Relaxed surfaces of AsPB2 (I-42d)

Miller indices refer to the conventional cell with roughly a = 4.7 Å, c = 9.3 Å. A slab's termination, or an adsorbate's site, needn't be the most stable one. Unless it was free, the lattice is the bulk crystal's, which may come from another functional.

A (100) slab (10 As, 20 B and 10 P atoms), relaxed in r2SCAN:
40
Lattice="4.6594 0 0 0 9.3046 0 0 0 25.5286" pbc="T T F"
B 0.748 0.589 7.477
B 4.245 8.624 7.454
As 2.132 4.873 7.925
P 0.027 2.222 8.076
As 0.21 6.803 8.116
P 2.476 9.256 8.133
B 3.481 1.207 9.239
B 1.075 3.538 9.161
B 3.44 5.812 9.295
B 1.311 8.134 9.31
As 2.308 2.39 10.411
P 4.625 4.635 10.384
As 0.004 0.009 10.481
P 2.363 6.972 10.469
B 1.156 5.798 11.486
B 3.575 3.505 11.592
B 3.423 8.139 11.634
B 1.168 1.2 11.681
P 2.33 0.03 12.764
P 0 2.346 12.764
As 2.33 4.654 12.764
As 0 6.951 12.764
B 3.491 1.2 13.847
B 1.085 3.505 13.937
B 1.237 8.139 13.894
B 3.504 5.798 14.042
As 4.655 0.009 15.048
As 2.351 2.39 15.118
P 0.035 4.635 15.145
P 2.296 6.972 15.06
B 1.22 5.812 16.234
B 3.348 8.134 16.218
B 1.178 1.207 16.289
B 3.585 3.538 16.368
As 4.449 6.803 17.413
P 2.183 9.256 17.396
P 4.632 2.222 17.453
As 2.527 4.873 17.604
B 3.911 0.589 18.051
B 0.414 8.624 18.074
